Relaxed structures from a DFT study of these cases:
- an O vacancy with added N near the interface of amorphous SiO2 on amorphous InGaZnO4
- an O vacancy near the interface of amorphous SiO2 on amorphous InGaZnO4

They can include metastable forms and reference structures, such as a clean host or a free molecule. Learned potentials proposed many of the starting structures, and made any amorphous part.

A periodic cell (Ga20In20NO149Si35Zn20, charge +2, net moment 1 μB), relaxed in r2SCAN:
245
Lattice="11 0 0 0 11 0 0 0 26.3236" pbc="T T T"
Si 9.318 10.138 0.091
O 4.732 10.335 0.089
O 7.624 10.018 0.166
O 9.762 0.606 0.447
O 6.714 1.951 0.421
Zn 0.462 5.859 0.524
O 1.556 7.54 0.499
Zn 8.847 2.203 0.595
O 4.628 3.812 0.572
Ga 6.283 0.209 0.71
O 2.152 2.548 0.714
O 2.075 10.449 0.811
In 5.398 5.86 0.905
O 9.562 6.11 0.969
O 6.599 7.558 1.177
O 10.009 9.1 1.164
Ga 0.938 8.819 1.841
Zn 3.034 3.931 1.937
In 8.61 7.64 1.859
O 9.093 3.37 2.115
O 1.124 4.829 2.142
In 1.935 1.068 2.18
O 6.088 10.85 2.485
O 4.333 5.494 2.685
Zn 4.67 9.431 2.658
Ga 10.741 3.719 2.795
O 2.784 8.519 2.801
O 0.04 7.588 3.088
O 0.761 10.314 3.146
O 6.027 2.947 3.154
O 3.553 -0.001 3.311
O 0.486 2.12 3.267
O 3.176 2.606 3.418
Zn 7.891 2.636 3.383
O 8.193 8.615 3.641
Zn 3.718 7.069 3.749
Ga 5.609 4.621 3.767
Zn 0.914 6.016 3.797
Zn 7.513 10.393 3.783
O 7.079 5.736 3.871
In 5.082 1.284 3.969
O 8.588 0.985 4.123
Ga 2.302 9.883 4.096
O 5.18 8.312 4.285
O 10.437 4.676 4.431
In 10.673 0.709 4.565
Zn 6.9 7.503 4.822
In 10.007 8.272 4.763
O 2.448 6.242 4.97
Ga 2.583 2.283 5.143
O 6.306 0.003 5.258
In 8.495 5.051 5.313
O 1.737 0.654 5.389
O 4.844 4.709 5.447
O 7.375 3.301 5.54
O 2.577 9.116 5.695
O 10.115 10.059 5.711
O 4.285 1.938 5.87
O 8.639 7.046 5.863
Zn 5.191 9.435 5.925
In 7.987 1.31 6.232
O 10.165 2.017 6.182
O 1.907 3.651 6.242
Zn 10.935 3.81 6.199
O 0.23 7.207 6.17
Ga 3.212 5.044 6.284
Ga 1.979 7.592 6.5
Ga 5.743 3.614 6.681
O 6.261 8.066 7.009
In 2.106 10.607 7.227
O 9.519 4.873 7.298
O 3.176 6.508 7.445
O 6.242 1.965 7.5
Ga 10.005 6.759 7.506
O 4.304 10.21 7.476
Ga 4.64 1.037 7.593
Zn 9.975 10.03 7.621
O 6.576 4.945 7.797
O 7.973 10.764 7.813
O 4.056 4.014 7.852
Zn 10.552 1.84 8.134
Zn 5.389 6.645 8.114
Ga 7.512 8.914 8.057
O 1.7 8.744 8.229
O 2.894 1.35 8.254
O 8.671 2.293 8.344
O 9.264 8.31 8.274
O 0.368 0.109 8.358
Ga 2.532 3.125 8.517
Ga 8.053 4.044 8.58
O 0.341 6.287 8.825
O 0.697 3.332 8.87
Ga 7.171 1.262 9.139
In 2.26 7.088 9.43
O 5.308 0.651 9.477
O 4.411 7.606 9.561
In 4.873 9.591 9.62
Zn 5.151 4.087 9.707
Ga 10.784 4.778 9.678
O 6.935 9.007 9.812
O 6.853 3.11 9.941
Zn 1.106 9.803 9.905
O 8.911 5.014 9.953
O 3.451 3.18 10.239
O 5.965 5.701 10.603
O 7.854 0.547 10.739
O 3.042 10.302 10.68
O 3.071 5.76 10.778
In 3.68 1.253 10.891
In 8.687 9.687 10.91
O 10.618 10.581 10.904
O 1.445 8.245 11.191
Ga 7.634 5.398 11.266
Ga 10.934 1.261 11.382
O 9.733 2.591 11.386
O 0.489 4.926 11.377
Ga 4.564 6.646 11.389
N 9.377 7.655 11.398
Zn 2.315 4.123 11.539
O 1.586 1.888 11.802
In 7.647 2.284 11.834
O 8.222 7.092 11.959
O 5.482 1.786 12.092
O 4.585 8.367 12.216
In 0.389 6.842 12.381
Zn 10.431 3.88 12.647
O 7.45 4.22 12.663
In 2.593 9.351 12.653
O 4.54 5.555 13.149
O 3.515 0.577 13.253
O 9.041 9.956 13.309
Si 5.063 1.06 13.493
O 2.465 4.01 13.512
O 2.177 6.74 13.461
O 0.906 10.455 13.537
O 10.084 5.522 13.616
O 5.97 10.649 13.629
Zn 8.691 7.815 13.79
Ga 5.357 8.861 13.795
In 1.859 1.888 13.947
Si 3.064 5.494 13.94
O 10.634 8.123 13.942
O 8.238 1.798 13.977
O 10.785 2.515 14.042
In 5.831 4.061 14.007
Si 10.554 9.73 14.062
Zn 7.729 10.981 14.325
O 6.767 7.881 14.462
O 5.302 2.177 14.619
O 3.764 9.083 14.711
Si 9.414 2.448 14.916
Si 9.704 5.369 15.18
O 8.973 3.939 15.379
O 6.293 5.326 15.482
O 3.39 5.573 15.526
O 8.623 6.585 15.509
O 10.195 10.121 15.609
Si 6.972 6.72 15.67
O 2.133 1.951 15.915
O 10.993 5.496 16.116
O 9.627 1.578 16.259
Si 3.864 9.625 16.263
O 5.227 10.531 16.291
O 7.775 10.774 16.413
Si 9.409 0.037 16.672
O 2.571 10.463 16.685
O 4.387 3.654 16.985
Si 3.549 5.028 17.037
O 6.552 7.397 17.057
Si 2.349 1.016 17.181
Si 6.369 0.115 17.27
O 4.133 8.419 17.275
O 6.197 1.704 17.434
O 2.055 4.832 17.649
Si 0.537 5.4 17.635
Si 4.868 2.486 17.981
O 4.429 6.006 17.996
Si 5.197 7.417 17.969
O 3.661 1.412 18.07
O 1.078 1.073 18.166
O 0.526 6.91 18.231
O 9.816 10.749 18.181
O 10.532 4.46 18.486
O 6.416 10.398 18.701
Si 10.797 0.729 19.065
O 9.907 2.041 19.368
O 5.275 3.099 19.418
O 5.73 7.968 19.4
O 2.542 7.995 19.605
Si 1.07 7.319 19.693
Si 10.266 3.552 19.802
Si 5.817 9.52 19.929
O 4.275 9.882 20.273
O 0.246 0.006 20.414
O 3.065 4.036 20.436
O 0.092 8.381 20.422
O 1.187 5.971 20.564
O 0.61 3.447 20.687
Si 4.643 3.859 20.687
O 9.073 4.172 20.723
Si 3.262 8.76 20.849
O 5.238 5.356 20.872
Si 1.698 4.545 21.104
Si 0.546 9.688 21.285
O 6.665 9.777 21.261
O 2.113 9.535 21.669
O 3.999 7.635 21.76
O 4.901 3.009 22.033
Si 4.984 6.395 22.087
Si 8.776 3.994 22.306
O 6.439 6.965 22.446
O 7.486 3.062 22.532
O 1.872 4.717 22.694
O 10.77 9.808 22.669
Si 6.706 10.385 22.786
O 6.031 0.851 22.869
O 8.851 8.054 22.865
Si 6.061 2.449 23.004
O 10.124 3.439 23.001
O 8.498 5.424 23.081
O 8.287 10.622 23.091
O 4.343 5.548 23.336
Si 7.807 6.901 23.259
Si 9.393 9.495 23.404
O 6.033 9.392 23.842
Si 2.883 5.069 23.892
O 5.741 2.907 24.53
Si 10.547 3.453 24.57
O 2.333 6.369 24.711
O 0.712 2.361 24.815
O 2.944 3.713 24.787
O 7.54 6.961 24.868
O 9.697 9.482 24.983
O 2.971 0.942 25.131
O 2.831 9.12 25.056
O 10.892 4.942 25.165
O 9.106 3.196 25.313
Si 2.221 2.388 25.42
In 8.7 5.293 25.637
In 6.158 8.501 25.642
Si 2.746 7.606 25.678
Si 3.136 10.497 25.894
Si 5.931 3.258 26.095
O 4.299 7.309 26.149
O 6.865 4.595 26.318

A periodic cell (Ga20In20NO149Si35Zn20, charge +2, net moment 1 μB), relaxed in r2SCAN:
245
Lattice="11 0 0 0 11 0 0 0 26.3236" pbc="T T T"
Si 9.29 10.163 0.108
O 7.598 10.052 0.172
O 4.641 10.338 0.259
O 6.691 1.977 0.369
O 9.736 0.625 0.486
Zn 0.48 5.844 0.542
O 1.53 7.547 0.503
Zn 8.808 2.226 0.634
O 4.622 3.85 0.55
Ga 6.261 0.25 0.702
O 2.119 2.606 0.709
O 1.95 10.495 0.776
In 5.428 5.868 0.919
O 9.586 6.059 1.026
O 6.724 7.497 1.194
O 9.971 9.108 1.173
Ga 0.853 8.871 1.838
Zn 3.001 3.981 1.935
In 8.714 7.599 1.999
In 1.803 1.131 2.153
O 9.034 3.321 2.195
O 1.069 4.865 2.216
Zn 4.503 9.569 2.421
O 6.07 10.948 2.474
O 4.32 5.533 2.677
O 2.552 8.583 2.779
Ga 10.643 3.794 2.881
O 6.022 3.016 3.147
O 10.839 7.627 3.138
O 0.663 10.423 3.112
O 3.449 0.061 3.209
O 0.482 2.233 3.394
O 3.176 2.663 3.392
Zn 7.874 2.656 3.546
Zn 3.567 7.134 3.608
Ga 5.563 4.655 3.793
O 8.139 8.6 3.79
Zn 7.371 10.386 3.83
In 5 1.346 3.882
Zn 0.768 6.067 3.858
O 7.039 5.787 4.027
O 5.004 8.432 3.993
Ga 2.205 9.979 4.089
O 8.559 0.905 4.21
O 10.24 4.776 4.491
In 10.646 0.723 4.603
Zn 6.606 7.572 4.652
O 2.389 6.3 4.918
In 9.944 8.303 4.914
Ga 2.533 2.352 5.095
O 6.09 0.034 5.204
O 1.792 0.681 5.337
O 7.327 3.264 5.544
O 4.785 4.761 5.462
In 8.271 5.184 5.625
O 2.646 9.127 5.637
O 4.273 2.072 5.848
Zn 4.936 9.463 5.754
O 10.755 9.956 5.784
O 10.16 1.996 6.235
O 1.839 3.708 6.172
Zn 10.848 3.821 6.158
Ga 3.123 5.072 6.213
O 0.216 7.133 6.21
In 7.918 1.288 6.277
O 8.603 7.267 6.304
Ga 1.961 7.635 6.465
O 6.049 7.956 6.637
Ga 5.619 3.552 6.662
O 8.177 10.379 7.133
In 1.95 10.593 7.173
O 9.515 4.878 7.342
O 3.156 6.507 7.397
O 4.213 10.207 7.427
Ga 4.513 1.022 7.502
O 6.152 1.876 7.522
Ga 7.583 8.635 7.524
O 6.644 4.936 7.604
Zn 10.031 9.999 7.581
Ga 10.08 6.781 7.658
O 4.033 4.019 7.909
Zn 5.244 6.66 7.918
O 2.783 1.344 8.118
Zn 10.471 1.813 8.187
O 1.684 8.704 8.193
O 8.531 2.183 8.326
O 0.323 0.092 8.488
O 9.345 8.348 8.542
Ga 2.515 3.084 8.553
Ga 7.995 3.988 8.564
O 0.677 3.28 8.834
O 0.385 6.218 8.893
O 6.849 9.019 9.229
Ga 6.857 1.436 9.266
In 2.293 7.03 9.426
In 4.809 9.579 9.441
O 5.106 0.659 9.514
O 4.415 7.58 9.512
Ga 10.803 4.679 9.684
Zn 5 4.184 9.826
O 6.733 3.193 9.934
O 8.957 4.784 9.941
Zn 1.067 9.707 9.931
O 3.367 3.048 10.288
In 8.574 9.616 10.279
O 7.756 0.506 10.595
O 6.103 5.758 10.618
O 3.274 5.635 10.655
O 2.966 10.15 10.711
In 3.547 1.125 11.005
O 10.469 10.309 10.953
O 1.364 8.07 11.148
Ga 7.778 5.428 11.277
O 9.752 2.403 11.426
O 0.527 4.851 11.373
Ga 4.675 6.648 11.366
Ga 10.845 0.977 11.484
Zn 2.367 4.148 11.551
N 8.98 6.915 11.653
O 1.484 1.67 11.848
O 8.267 8.087 11.784
In 7.702 2.239 11.859
O 5.596 1.827 12.087
O 4.625 8.336 12.222
In 0.258 6.767 12.407
Zn 10.529 3.734 12.635
O 7.531 4.206 12.631
In 2.562 9.044 12.677
O 4.558 5.533 13.113
O 3.601 0.68 13.21
O 2.208 6.765 13.382
Si 5.148 1.128 13.484
O 2.446 4.027 13.502
O 10.2 5.372 13.645
O 9.236 10.204 13.639
O 6.04 10.705 13.646
Zn 8.663 8.225 13.744
O 1.073 10.347 13.654
Ga 5.418 8.928 13.767
Si 3.089 5.501 13.913
O 10.622 8.133 13.934
In 1.876 1.807 13.965
O 8.217 1.904 14.049
In 5.923 4.083 13.973
O 10.812 2.439 14.079
Si 10.699 9.727 14.265
O 6.833 7.943 14.429
Zn 7.75 0.091 14.459
O 5.355 2.227 14.63
O 3.843 9.103 14.713
Si 9.455 2.446 14.978
Si 9.767 5.375 15.198
O 6.32 5.394 15.424
O 8.685 6.597 15.449
O 9.079 3.936 15.499
O 3.403 5.607 15.498
Si 7.058 6.759 15.623
O 2.165 1.954 15.926
O 10.456 10.007 15.867
O 0.056 5.574 16.128
O 9.69 1.497 16.263
Si 3.95 9.638 16.268
O 5.327 10.525 16.319
O 7.873 10.73 16.499
O 2.659 10.478 16.687
Si 9.523 10.973 16.765
O 4.426 3.673 16.948
Si 3.605 5.061 17.011
O 6.632 7.432 17.019
Si 2.405 1.021 17.191
Si 6.451 0.119 17.319
O 4.196 8.426 17.277
O 6.258 1.714 17.438
Si 0.596 5.463 17.642
O 2.12 4.905 17.656
Si 5.285 7.433 17.944
Si 4.921 2.515 17.953
O 4.524 6.017 17.958
O 3.717 1.442 18.066
O 1.139 1.051 18.186
O 0.557 6.968 18.25
O 9.851 10.774 18.309
O 10.604 4.507 18.496
O 6.47 10.439 18.766
Si 10.871 0.764 19.125
O 9.992 2.091 19.383
O 5.307 3.16 19.383
O 5.803 7.982 19.385
O 2.573 8.026 19.622
Si 1.088 7.38 19.712
Si 10.334 3.603 19.812
Si 5.861 9.52 19.958
O 4.317 9.881 20.287
O 3.118 4.159 20.43
O 0.127 8.463 20.434
O 0.343 0.089 20.494
O 1.182 6.039 20.599
O 0.672 3.503 20.708
Si 4.688 3.906 20.665
O 9.123 4.203 20.722
O 5.338 5.375 20.897
Si 3.301 8.769 20.87
Si 1.742 4.623 21.115
Si 0.603 9.74 21.33
O 6.674 9.748 21.319
O 2.165 9.54 21.716
O 4.039 7.631 21.765
O 4.914 3.011 21.988
Si 5.04 6.409 22.106
Si 8.799 4.011 22.297
O 7.498 3.089 22.509
O 6.474 7.019 22.488
O 1.916 4.781 22.705
O 10.813 9.848 22.711
Si 6.72 10.4 22.825
O 6.052 0.871 22.865
O 8.902 8.08 22.868
Si 6.072 2.471 22.975
O 10.127 3.439 23.016
O 8.53 5.443 23.065
O 8.307 10.64 23.104
Si 7.865 6.921 23.258
O 4.399 5.555 23.351
Si 9.424 9.525 23.419
Si 2.934 5.086 23.905
O 6.044 9.458 23.933
O 5.729 2.948 24.49
Si 10.556 3.461 24.582
O 0.723 2.364 24.805
O 2.966 3.711 24.77
O 2.41 6.369 24.761
O 7.615 6.98 24.871
O 9.691 9.511 25.005
O 2.834 9.132 25.088
O 2.991 0.962 25.161
O 10.914 4.953 25.168
Si 2.226 2.408 25.417
O 9.128 3.211 25.351
In 8.724 5.308 25.668
Si 2.761 7.623 25.727
In 6.251 8.473 25.682
Si 3.082 10.515 25.929
Si 5.916 3.291 26.056
O 4.319 7.372 26.244
O 6.864 4.615 26.279

A periodic cell (Ga20In20NO149Si35Zn20, charge +2, net moment 1 μB), relaxed in r2SCAN:
245
Lattice="11 0 0 0 11 0 0 0 26.3236" pbc="T T T"
Si 9.288 10.165 0.108
O 7.596 10.052 0.169
O 4.651 10.334 0.239
O 6.696 1.975 0.373
O 9.736 0.626 0.486
O 1.524 7.544 0.498
Zn 8.81 2.23 0.63
O 4.627 3.843 0.557
Zn 0.468 5.84 0.553
Ga 6.262 0.249 0.707
O 2.119 2.606 0.713
O 1.96 10.498 0.774
In 5.418 5.869 0.914
O 9.57 6.058 1.018
O 6.708 7.503 1.177
O 9.967 9.108 1.171
Ga 0.847 8.858 1.842
Zn 2.993 3.976 1.942
In 8.697 7.603 1.98
In 1.797 1.122 2.154
O 9.031 3.3 2.209
O 1.052 4.852 2.224
Zn 4.505 9.56 2.433
O 6.064 10.94 2.478
O 4.309 5.523 2.674
O 2.549 8.575 2.779
Ga 10.637 3.773 2.898
O 10.835 7.61 3.127
O 0.66 10.415 3.107
O 3.443 0.053 3.212
O 6.015 2.997 3.159
O 0.486 2.219 3.416
O 3.174 2.661 3.402
Zn 7.863 2.628 3.552
Zn 3.561 7.126 3.608
Ga 5.544 4.637 3.794
O 8.125 8.591 3.775
Zn 7.359 10.375 3.845
In 4.99 1.332 3.897
Zn 0.749 6.05 3.869
O 7.019 5.764 4.026
O 5.002 8.416 3.998
Ga 2.198 9.969 4.091
O 8.549 0.89 4.23
O 10.234 4.742 4.513
In 10.635 0.706 4.618
Zn 6.605 7.554 4.656
O 2.379 6.287 4.912
In 9.928 8.28 4.897
Ga 2.518 2.341 5.097
O 6.072 0.017 5.213
O 1.788 0.665 5.341
O 4.766 4.733 5.466
O 7.305 3.236 5.568
In 8.257 5.156 5.616
O 2.659 9.112 5.635
Zn 4.921 9.45 5.769
O 10.766 9.919 5.761
O 4.255 2.059 5.868
O 1.831 3.69 6.192
Zn 10.829 3.781 6.194
Ga 3.106 5.063 6.202
O 0.206 7.106 6.197
In 7.913 1.275 6.311
O 10.145 1.958 6.271
O 8.586 7.235 6.263
Ga 1.949 7.624 6.461
O 6.037 7.941 6.642
Ga 5.602 3.533 6.676
O 8.186 10.344 7.1
In 1.944 10.573 7.171
O 9.489 4.863 7.351
O 3.152 6.488 7.392
Ga 4.479 1.024 7.525
Ga 7.569 8.619 7.515
O 4.207 10.208 7.452
O 6.128 1.847 7.559
O 6.625 4.932 7.596
Ga 10.066 6.756 7.64
Zn 10.034 9.951 7.559
O 4.022 3.987 7.942
Zn 5.244 6.644 7.931
O 2.75 1.328 8.147
O 1.664 8.677 8.172
Zn 10.437 1.766 8.257
O 8.504 2.175 8.361
O 0.313 0.052 8.453
Ga 2.474 3.077 8.545
O 9.304 8.304 8.514
Ga 7.975 3.986 8.563
O 0.64 3.278 8.812
O 0.375 6.206 8.887
O 6.829 9.047 9.217
Ga 6.785 1.445 9.324
In 2.289 7.025 9.406
O 4.401 7.595 9.507
In 4.791 9.599 9.471
O 5.034 0.684 9.607
Ga 10.788 4.669 9.678
Zn 4.943 4.176 9.838
O 6.697 3.227 9.927
Zn 1.023 9.711 9.927
O 8.946 4.771 9.955
In 8.54 9.652 10.244
O 3.263 3.025 10.321
O 7.707 0.531 10.642
O 3.307 5.627 10.633
O 6.106 5.79 10.565
O 2.924 10.091 10.698
O 10.419 10.266 10.885
In 3.329 1.087 10.999
O 1.371 8.038 11.127
Ga 7.773 5.508 11.239
Ga 4.698 6.67 11.342
O 0.505 4.869 11.377
O 9.775 2.362 11.498
Zn 2.358 4.21 11.557
N 8.945 7.003 11.645
In 7.748 2.377 11.814
O 8.228 8.168 11.836
Ga 10.63 0.785 11.888
O 1.355 1.496 11.996
O 5.723 2.062 12.2
O 4.69 8.364 12.201
In 0.234 6.798 12.368
Zn 10.53 3.75 12.644
O 7.58 4.339 12.637
In 2.618 8.963 12.665
O 3.694 0.753 13.134
O 4.568 5.566 13.104
O 2.198 6.781 13.386
O 9.736 10.858 13.44
Si 5.221 1.21 13.483
O 2.463 4.057 13.499
O 6.153 10.775 13.6
O 10.19 5.449 13.666
Ga 5.484 9.006 13.738
Zn 8.663 7.934 13.805
O 10.491 8.304 13.769
O 1.302 10.21 13.773
In 5.943 4.055 13.929
Si 3.11 5.529 13.915
In 1.94 1.887 13.987
O 8.22 2.06 14.107
O 10.862 2.588 14.162
Si 10.801 9.839 14.202
Zn 7.933 0.186 14.265
O 6.838 7.959 14.454
O 5.32 2.243 14.705
O 3.914 9.114 14.684
Si 9.492 2.525 15.03
Si 9.792 5.41 15.23
O 6.319 5.381 15.396
O 3.407 5.626 15.502
O 8.673 6.62 15.459
O 9.115 3.997 15.603
Si 7.024 6.749 15.643
O 10.333 9.973 15.768
O 2.179 1.977 15.949
O 0.08 5.671 16.137
Si 3.976 9.657 16.236
O 9.748 1.514 16.265
O 5.336 10.561 16.276
O 7.876 10.782 16.405
O 2.68 10.489 16.657
Si 9.508 10.99 16.722
O 4.425 3.694 16.97
Si 3.603 5.077 17.017
O 6.628 7.41 17.042
Si 2.433 1.021 17.195
Si 6.468 0.149 17.262
O 4.216 8.456 17.261
O 6.279 1.739 17.433
O 2.116 4.917 17.655
Si 0.605 5.503 17.655
Si 4.94 2.529 17.956
O 4.501 6.044 17.97
Si 5.273 7.452 17.956
O 3.745 1.441 18.067
O 1.171 1.02 18.196
O 0.582 7.001 18.272
O 9.865 10.765 18.257
O 10.598 4.543 18.486
O 6.498 10.436 18.702
Si 10.87 0.759 19.096
O 10.004 2.101 19.326
O 5.333 3.169 19.388
O 5.8 8.007 19.388
O 2.599 8.063 19.631
Si 1.126 7.396 19.734
Si 10.331 3.61 19.786
Si 5.884 9.558 19.926
O 4.344 9.929 20.269
O 3.115 4.108 20.416
O 0.29 0.089 20.484
O 0.156 8.459 20.47
O 1.238 6.041 20.593
O 0.663 3.512 20.689
Si 4.692 3.913 20.662
O 9.12 4.192 20.708
O 5.293 5.404 20.879
Si 3.326 8.825 20.869
Si 1.754 4.606 21.104
Si 0.612 9.763 21.337
O 6.704 9.791 21.282
O 2.186 9.612 21.696
O 4.055 7.688 21.776
O 4.933 3.035 21.993
Si 5.032 6.439 22.097
Si 8.811 4.019 22.289
O 7.511 3.099 22.517
O 6.485 7.019 22.459
O 1.929 4.758 22.695
O 10.836 9.856 22.727
Si 6.741 10.415 22.803
O 6.064 0.882 22.861
O 8.908 8.094 22.859
Si 6.084 2.482 22.978
O 10.139 3.451 23.01
O 8.545 5.457 23.046
O 8.327 10.656 23.089
Si 7.869 6.932 23.241
O 4.394 5.583 23.343
Si 9.434 9.535 23.417
Si 2.934 5.095 23.898
O 6.069 9.454 23.899
O 5.735 2.951 24.494
Si 10.56 3.468 24.579
O 2.394 6.382 24.739
O 0.73 2.375 24.804
O 2.97 3.728 24.779
O 7.607 6.983 24.853
O 9.687 9.514 25.004
O 2.829 9.137 25.083
O 2.997 0.972 25.16
O 10.913 4.96 25.168
O 9.131 3.214 25.344
Si 2.233 2.418 25.42
In 8.718 5.314 25.652
Si 2.751 7.625 25.716
In 6.24 8.482 25.664
Si 3.086 10.52 25.924
Si 5.92 3.29 26.061
O 4.31 7.367 26.229
O 6.865 4.617 26.282

A periodic cell (Ga20In20NO149Si35Zn20, charge +1), relaxed in r2SCAN:
245
Lattice="11 0 0 0 11 0 0 0 26.3236" pbc="T T T"
O 6.869 4.6 0.023
Si 9.304 10.143 0.1
O 4.691 10.339 0.138
O 7.611 10.032 0.169
O 6.69 1.958 0.38
O 9.746 0.614 0.45
O 4.61 3.832 0.544
O 1.543 7.526 0.51
Zn 8.819 2.212 0.599
Zn 0.455 5.84 0.561
Ga 6.261 0.222 0.698
O 2.118 2.571 0.697
O 2.018 10.472 0.789
In 5.407 5.867 0.932
O 9.558 6.081 1.012
O 6.672 7.523 1.165
O 9.996 9.098 1.164
Zn 3.002 3.948 1.927
In 8.663 7.629 1.941
Ga 0.902 8.812 1.865
In 1.844 1.081 2.162
O 9.055 3.308 2.169
O 1.071 4.816 2.196
O 6.062 10.897 2.472
Zn 4.588 9.485 2.587
O 4.306 5.498 2.681
O 2.672 8.54 2.801
Ga 10.685 3.711 2.866
O 10.942 7.566 3.104
O 0.698 10.338 3.128
O 6.021 2.974 3.159
O 3.487 0.017 3.254
O 0.464 2.128 3.359
O 3.149 2.619 3.384
Zn 7.869 2.595 3.475
Zn 3.655 7.097 3.712
O 8.197 8.66 3.698
Ga 5.574 4.635 3.786
Zn 7.401 10.396 3.835
In 5.008 1.317 3.922
O 7.039 5.756 3.918
Zn 0.823 5.998 3.872
Ga 2.237 9.932 4.108
O 8.566 0.927 4.229
O 5.126 8.346 4.155
O 10.35 4.643 4.505
In 10.642 0.688 4.655
Zn 6.831 7.541 4.806
In 10.001 8.274 4.833
O 2.419 6.253 4.951
Ga 2.527 2.313 5.104
O 6.146 0.03 5.23
O 1.762 0.647 5.338
In 8.418 5.089 5.398
O 4.785 4.728 5.456
O 7.317 3.293 5.578
O 2.652 9.1 5.667
O 4.251 2.024 5.839
Zn 5.018 9.454 5.845
O 10.684 9.922 5.813
O 8.614 7.101 5.911
O 1.822 3.668 6.179
O 0.235 7.094 6.189
In 7.912 1.33 6.327
O 10.108 1.937 6.322
Zn 10.841 3.741 6.319
Ga 3.135 5.027 6.261
Ga 1.966 7.607 6.498
Ga 5.652 3.6 6.684
O 6.177 8.034 6.793
In 1.928 10.564 7.184
O 9.435 4.894 7.346
O 8.171 10.512 7.326
O 3.198 6.498 7.412
Ga 4.477 1.054 7.541
O 6.111 1.935 7.543
O 4.242 10.225 7.478
Ga 10.051 6.718 7.579
O 6.503 5.002 7.723
Zn 10.013 9.916 7.654
Ga 7.516 8.831 7.78
O 3.923 3.958 7.874
Zn 5.34 6.679 7.974
O 2.716 1.326 8.074
O 1.689 8.686 8.2
Zn 10.33 1.74 8.341
O 8.448 2.327 8.425
O 9.214 8.2 8.358
O 0.303 0.061 8.495
Ga 2.37 3.044 8.494
Ga 7.948 4.159 8.645
O 0.547 3.313 8.751
O 0.421 6.233 8.875
Ga 6.772 1.61 9.331
In 2.393 7.018 9.413
O 4.471 7.647 9.486
O 6.809 9.209 9.452
O 5.025 0.792 9.559
In 4.735 9.68 9.569
Zn 4.825 4.147 9.735
Ga 10.817 4.727 9.72
O 6.599 3.4 9.962
O 8.985 4.884 10.025
Zn 1.021 9.724 9.957
O 3.139 3.047 10.257
O 3.641 5.591 10.587
O 7.634 0.738 10.709
In 8.291 9.784 10.73
O 2.932 10.226 10.741
O 6.623 6.411 10.796
O 10.318 10.241 10.852
In 3.442 1.205 11.096
O 1.539 8.086 11.103
Ga 4.945 6.779 11.338
O 0.656 4.916 11.379
O 9.735 2.399 11.47
Ga 7.993 5.531 11.521
Zn 2.545 4.301 11.598
Ga 10.614 0.811 11.795
In 7.654 2.437 11.925
O 1.315 1.546 12.004
O 4.791 8.515 12.088
O 5.503 2.066 12.151
In 0.402 6.906 12.361
Zn 10.84 3.598 12.547
N 9.347 6.334 12.613
O 7.391 4.296 12.732
In 2.806 9.083 12.747
O 7.709 9.313 12.678
O 4.617 5.771 13.149
O 3.612 0.757 13.223
O 9.999 10.993 13.43
Si 5.129 1.301 13.543
O 2.496 4.245 13.496
O 2.24 6.951 13.451
O 9.957 5.318 13.594
Zn 8.639 7.876 13.614
Ga 5.803 9.085 13.56
O 10.58 8.365 13.73
O 6.061 10.959 13.716
Zn 8.019 10.991 13.798
Si 3.15 5.678 13.939
O 1.424 10.257 13.906
O 8.233 1.91 14.04
In 1.786 1.543 14.069
In 5.811 4.208 14.066
O 10.874 2.648 14.202
Si 10.886 9.857 14.223
O 6.803 7.871 14.56
O 4.108 9.139 14.572
O 5.22 2.384 14.713
Si 9.456 2.445 14.982
Si 9.66 5.327 15.263
O 3.462 5.704 15.53
O 9.003 3.9 15.572
O 6.347 5.364 15.597
O 8.691 6.584 15.563
Si 7.044 6.762 15.739
O 10.329 9.954 15.753
O 2.15 1.939 15.976
O 0.058 5.52 16.029
Si 4.073 9.637 16.133
O 9.759 1.473 16.233
O 5.359 10.598 16.305
O 7.884 10.73 16.506
O 2.751 10.451 16.572
Si 9.488 10.955 16.71
O 4.418 3.713 16.997
Si 3.618 5.106 17.032
Si 2.482 0.952 17.184
O 6.703 7.387 17.179
O 4.271 8.416 17.154
Si 6.497 0.167 17.277
O 6.315 1.77 17.419
O 2.108 4.912 17.611
Si 0.589 5.458 17.568
Si 4.962 2.526 17.94
O 3.788 1.416 18.04
O 4.481 6.061 18.027
Si 5.283 7.459 17.968
O 1.258 0.904 18.233
O 0.555 6.97 18.168
O 9.915 10.727 18.234
O 10.586 4.526 18.436
O 6.441 10.506 18.752
Si 10.908 0.711 19.071
O 10.063 2.075 19.267
O 5.332 3.138 19.395
O 5.724 8.053 19.416
O 2.562 8.087 19.544
Si 1.097 7.391 19.629
Si 10.341 3.586 19.736
Si 5.828 9.602 19.94
O 4.285 9.95 20.308
O 3.122 4.12 20.418
O 0.112 8.438 20.376
O 0.26 0.07 20.497
O 1.239 6.05 20.512
O 0.665 3.526 20.653
Si 4.696 3.893 20.659
O 9.115 4.14 20.661
Si 3.28 8.795 20.824
O 5.322 5.374 20.879
Si 1.746 4.629 21.067
Si 0.563 9.71 21.296
O 6.663 9.814 21.295
O 3.992 7.631 21.711
O 2.126 9.529 21.679
O 4.922 3.021 22.001
Si 5 6.421 22.069
Si 8.797 4.003 22.244
O 7.509 3.069 22.487
O 6.428 7.034 22.464
O 1.887 4.793 22.663
O 10.794 9.785 22.69
Si 6.719 10.415 22.815
O 6.047 0.882 22.912
O 8.854 8.073 22.857
Si 6.081 2.483 22.984
O 10.128 3.465 22.988
O 8.499 5.446 22.974
O 8.308 10.644 23.102
Si 7.821 6.906 23.225
O 4.358 5.569 23.318
Si 9.403 9.505 23.41
Si 2.9 5.088 23.875
O 6.05 9.436 23.892
O 5.762 2.986 24.497
Si 10.536 3.472 24.56
O 2.937 3.71 24.744
O 2.367 6.366 24.736
O 0.698 2.375 24.797
O 7.568 6.936 24.84
O 9.686 9.482 24.993
O 2.962 0.951 25.129
O 2.822 9.118 25.074
O 10.882 4.959 25.168
O 9.1 3.211 25.314
Si 2.208 2.4 25.403
In 8.699 5.306 25.664
Si 2.75 7.608 25.706
In 6.206 8.48 25.654
Si 3.108 10.506 25.903
Si 5.921 3.283 26.077
O 4.307 7.335 26.196
